Relaxed structures from a DFT study of the gas-phase silylation HfCl4 + SiH2Cl2 → Hf(SiHCl2)Cl3 + HCl

They can include metastable forms and fragments. Learned potentials proposed many of the starting structures.

A free molecule (5 Cl, 1 H, 1 Hf and 1 Si atoms, singlet), relaxed in ωB97X-D3(BJ):
8
pbc="F F F"
Hf 0.687 -0.478 0.854
Cl 1.107 -2.686 0.257
Cl -0.075 -0.081 3.015
Cl 2.766 0.552 0.766
Cl -1.812 -0.69 -0.037
Si -0.64 0.893 -0.986
H -1.534 2.07 -0.898
Cl -0.5 0.42 -2.97

The products' complex (6 Cl, 2 H, 1 Hf and 1 Si atoms, singlet), relaxed in ωB97X-D3(BJ):
10
pbc="F F F"
Hf 0.925 0.783 -0.506
Cl 1.108 2.981 0.315
Cl -1.782 1.432 -0.39
Cl 3.016 -0.201 -0.278
Cl 0.68 0.87 -2.818
Cl 0.289 -0.057 1.993
Si -0.156 -1.483 0.414
H 0.433 -2.749 0.905
H -2.302 0.253 -0.199
Cl -2.211 -1.83 0.563
